Relaxed surfaces of SbAsO5 (P4/n)

Miller indices refer to the conventional cell with roughly a = 6.3 Å, c = 3.9 Å. A slab's termination, or an adsorbate's site, needn't be the most stable one. Unless it was free, the lattice is the bulk crystal's, which may come from another functional.

A (001) slab (6 As, 30 O and 6 Sb atoms), relaxed in r2SCAN+rVV10:
42
Lattice="6.4857 0 0 0 6.4857 0 0 0 24.0594" pbc="T T F"
O 3.505 1.248 7.047
O 6.224 1.995 7.047
O 1.995 3.505 7.047
O 4.864 4.864 7.044
O 1.248 6.224 7.047
Sb 1.621 1.621 7.553
As 4.864 1.621 8.044
As 1.621 4.864 8.044
Sb 4.864 4.864 8.868
O 5.314 0.367 9.055
O 4.415 2.876 9.055
O 0.367 4.415 9.055
O 2.876 5.314 9.055
O 1.621 1.621 9.385
O 4.864 4.864 10.822
O 3.532 1.125 11.125
O 6.197 2.118 11.125
O 2.118 3.532 11.125
O 1.125 6.197 11.125
Sb 1.621 1.621 11.337
As 4.864 1.621 12.03
As 1.621 4.864 12.03
Sb 4.864 4.864 12.722
O 5.361 0.289 12.934
O 4.368 2.954 12.934
O 0.289 4.368 12.934
O 2.954 5.361 12.934
O 1.621 1.621 13.237
O 4.864 4.864 14.674
O 3.609 1.172 15.005
O 6.119 2.071 15.005
O 2.071 3.609 15.005
O 1.172 6.119 15.005
Sb 1.621 1.621 15.192
As 4.864 1.621 16.016
As 1.621 4.864 16.016
Sb 4.864 4.864 16.507
O 5.238 0.262 17.012
O 1.621 1.621 17.016
O 4.491 2.981 17.012
O 0.262 4.491 17.012
O 2.981 5.238 17.012

A (121) slab (10 As, 50 O and 10 Sb atoms), relaxed in r2SCAN+rVV10:
70
Lattice="7.5352 0 0 -3.6297 9.2558 0 0 0 27.354" pbc="T T F"
O -0.865 7.274 7.345
Sb 3.803 1.301 7.966
O 3.98 6.462 8.064
O 2.018 2.061 8.291
As -1.77 6.468 8.4
O 3.394 7.699 8.528
O -1.432 4.815 8.625
O 4.795 2.475 9.088
O 1.653 4.664 9.358
O -0.176 9.193 9.397
As 1.498 3.08 9.593
O -0.126 2.518 9.778
O -1.924 7.138 10.002
Sb 5.851 3.629 10.206
Sb 3.946 8.078 10.397
O 2.293 9.173 10.484
O 4.14 4.629 10.555
As 0.669 8.738 10.766
O 2.402 2.443 10.942
O 0.654 7.06 10.933
O 0.946 0.186 11.271
O -0.76 4.754 11.455
O 5.383 2.377 11.738
O 3.38 6.906 11.807
As 3.432 5.202 11.954
O 3.646 0.205 12.142
O 1.828 4.809 12.254
Sb 2.001 1.307 12.471
Sb 0.222 5.969 12.535
O 0.348 2.333 12.886
O -1.474 6.988 12.857
As 6.265 1.89 13.085
O 6.212 0.21 13.315
O 4.397 4.774 13.262
O 3.012 2.414 13.65
O 1.17 7.175 13.704
O 1.599 0.123 14.039
O -0.216 4.815 14.092
As -2.084 7.699 14.269
O 5.656 2.601 14.497
O 3.834 7.256 14.468
Sb 3.96 3.62 14.819
Sb 2.181 8.282 14.883
O 2.353 4.78 15.1
O 4.165 0.128 15.212
As 0.75 4.387 15.4
O 0.802 2.682 15.547
O -1.202 7.211 15.616
O 4.942 4.835 15.899
O 6.865 0.147 16.083
O 3.527 2.529 16.421
O 1.779 7.146 16.412
As 3.513 0.851 16.588
O 0.042 4.959 16.799
O 1.889 0.416 16.87
Sb 0.236 1.511 16.957
Sb -1.669 5.96 17.149
O 6.105 2.45 17.352
O 4.307 7.07 17.576
As 2.684 6.509 17.761
O 4.357 0.396 17.957
O 2.528 4.924 17.996
O -0.614 7.113 18.266
O 5.613 4.773 18.729
O 0.787 1.89 18.826
As 5.951 3.121 18.954
O 2.163 7.527 19.063
O 0.201 3.127 19.29
Sb 0.379 8.287 19.388
O 5.046 2.314 20.009

A (132) slab (16 As, 80 O and 16 Sb atoms), relaxed in r2SCAN+rVV10:
112
Lattice="9.942 0 0 -2.9601 11.5856 0 0 0 26.9536" pbc="T T F"
O 3.34 6.6 7.138
Sb 4.639 8.092 7.27
O 2.898 1.086 7.447
O -0.301 9.803 7.753
O 1.202 5.23 8.083
O -1.664 9.622 8.206
As 0.342 11.405 8.345
As 2.725 5.682 8.446
O 5.705 6.84 8.424
Sb 0.117 3.209 8.529
O 1.998 11.063 8.535
O 3.698 8.969 8.638
O 8.721 1.694 8.71
O 3.657 4.19 8.771
O 1.376 2.184 9.759
O 4.648 4.429 9.786
O 4.592 11.212 9.82
As 7.597 1.36 9.94
O 6.148 2.056 9.87
O 7.895 6.421 9.926
O 2.966 6.5 9.925
As 6.373 7.132 9.945
O -0.352 11.261 9.938
O 1.444 8.828 10.045
O 6.521 8.832 10.006
Sb 2.983 10.139 9.998
O -0.56 4.176 10.057
Sb -1.827 10.004 10.151
O 0.446 6.487 11.169
O 5.451 6.588 11.238
O -2.781 11.156 11.238
As 2.029 2.511 11.264
Sb 3.824 5.392 11.349
O -0.939 8.763 11.314
O 3.965 8.96 11.323
O 8.483 1.735 11.4
O 3.579 1.834 11.351
O 2.22 4.19 11.395
O 7.119 4.198 11.433
Sb -1.201 5.355 11.397
As 0.656 8.143 11.356
O 2.233 11.137 11.449
O 1.117 1.876 12.548
Sb 4.434 0.725 12.734
Sb 9.448 0.695 12.705
O 6.059 1.871 12.737
As 6.258 3.541 12.713
O 4.718 4.239 12.683
O 3.116 6.479 12.715
O 7.981 6.521 12.734
As 4.773 9.351 12.747
O -0.278 4.263 12.765
O 1.393 8.602 12.788
O 6.321 8.665 12.842
O -0.077 11.048 12.82
O 4.943 11.022 12.865
O -1.122 8.799 14.031
O 7.06 3.971 14.139
O 3.9 8.772 14.078
O -2.498 11.157 14.059
O 2.432 11.215 14.109
O 8.741 1.715 14.164
O 3.672 1.752 14.185
O 2.066 3.994 14.217
As 0.526 4.692 14.189
O 0.727 6.362 14.161
Sb 2.351 7.508 14.165
Sb 7.276 7.54 14.195
As -0.95 10.469 14.151
O 5.665 6.359 14.353
O 1.589 8.682 15.448
As 6.129 0.09 15.541
Sb 7.986 2.878 15.506
O -0.333 4.033 15.47
O 4.564 4.044 15.504
O 8.247 6.501 15.495
Sb 2.961 2.84 15.55
As 4.753 5.723 15.637
O 3.204 6.402 15.551
O -0.14 10.86 15.574
O 4.764 11.053 15.581
O 1.334 1.644 15.662
O 6.338 1.745 15.73
O 6.609 8.662 15.668
Sb 5.651 9.817 16.749
O 7.348 4.057 16.849
Sb 0.842 9.682 16.9
O -2.694 10.986 16.898
O 2.382 10.991 16.852
As 0.413 1.101 16.955
O 3.818 1.733 16.976
O 8.833 1.808 16.974
O 0.633 6.177 17.03
As -0.815 6.878 16.959
O 4.179 8.557 16.964
O 2.134 3.804 17.112
O 5.405 6.045 17.143
O -0.767 8.611 17.08
O 3.122 4.042 18.13
O 7.996 6.55 18.183
O 0.13 10.854 18.259
Sb 6.669 5.026 18.374
O 1.826 8.753 18.361
O 1.082 1.394 18.476
As 4.056 2.552 18.454
As 3.482 8.416 18.555
O 5.481 10.21 18.691
O 5.578 3.006 18.816
O 4.12 10.021 19.146
O 3.887 7.152 19.455
Sb 2.146 0.14 19.629
O 3.444 1.633 19.764

A (100) slab (4 As, 20 O and 4 Sb atoms), relaxed in r2SCAN+rVV10:
28
Lattice="3.836 0 0 0 6.4857 0 0 0 26.6347" pbc="T T F"
O 0.901 5.292 6.947
O 2.786 3.473 7.932
As 1.759 4.868 8.233
O 0.776 1.593 8.25
Sb 2.694 1.64 8.596
O 2.777 6.183 8.826
O 0.993 4.356 9.706
O 2.846 2.108 10.47
O 0.976 0.332 11.196
Sb 1.053 4.857 11.596
O 2.972 4.89 11.696
As 1.894 1.613 11.796
O 0.96 2.949 12.203
O 2.85 1.126 13.081
O 0.986 5.36 13.553
O 2.876 3.537 14.431
As 1.942 4.872 14.839
O 0.864 1.596 14.939
Sb 2.783 1.628 15.039
O 2.86 6.154 15.439
O 0.99 4.377 16.165
O 2.843 2.129 16.929
O 1.059 0.303 17.808
Sb 1.142 4.846 18.039
As 2.077 1.618 18.401
O 3.06 4.893 18.384
O 1.05 3.013 18.703
O 2.935 1.194 19.687

A (001) slab (10 As, 50 O and 10 Sb atoms), relaxed in r2SCAN+rVV10 with the first 26 atoms held:
70
Lattice="6.4857 0 0 0 6.4857 0 0 0 31.7313" pbc="T T F"
Sb 4.864 4.864 12.896
O 5.35 0.308 12.971
O 4.379 2.934 12.971
O 0.308 4.379 12.971
O 2.934 5.35 12.971
O 1.621 1.621 13.083
O 4.864 4.864 14.812
O 3.551 1.136 14.924
O 6.177 2.107 14.924
O 2.107 3.551 14.924
O 1.136 6.177 14.924
Sb 1.621 1.621 14.999
As 4.864 1.621 15.866
As 1.621 4.864 15.866
Sb 4.864 4.864 16.732
O 5.35 0.308 16.807
O 4.379 2.934 16.807
O 0.308 4.379 16.807
O 2.934 5.35 16.807
O 1.621 1.621 16.919
O 4.864 4.864 18.648
O 3.551 1.136 18.76
Sb 1.621 1.621 18.835
O 6.177 2.107 18.76
O 2.107 3.551 18.76
O 1.136 6.177 18.76
O 3.523 1.248 7.034
O 6.206 1.995 7.034
O 1.995 3.523 7.034
O 1.248 6.206 7.034
O 4.864 4.864 7.137
Sb 1.621 1.621 7.468
As 4.864 1.621 8.058
As 1.621 4.864 8.058
Sb 4.864 4.864 8.976
O 5.327 0.372 9.074
O 4.402 2.871 9.074
O 0.372 4.402 9.074
O 2.871 5.327 9.074
O 1.621 1.621 9.304
O 4.864 4.864 10.933
O 3.542 1.131 11.099
O 6.187 2.112 11.099
O 2.112 3.542 11.099
O 1.131 6.187 11.099
Sb 1.621 1.621 11.211
As 4.864 1.621 12.021
As 1.621 4.864 12.021
As 4.864 1.621 19.71
As 1.621 4.864 19.71
Sb 4.864 4.864 20.521
O 5.355 0.299 20.633
O 4.373 2.944 20.633
O 0.299 4.373 20.633
O 2.944 5.355 20.633
O 1.621 1.621 20.798
O 4.864 4.864 22.427
O 3.615 1.159 22.657
O 6.113 2.084 22.657
O 2.084 3.615 22.657
O 1.159 6.113 22.657
Sb 1.621 1.621 22.755
As 4.864 1.621 23.674
As 1.621 4.864 23.674
Sb 4.864 4.864 24.263
O 1.621 1.621 24.594
O 5.238 0.28 24.698
O 4.491 2.963 24.698
O 0.28 4.491 24.698
O 2.963 5.238 24.698
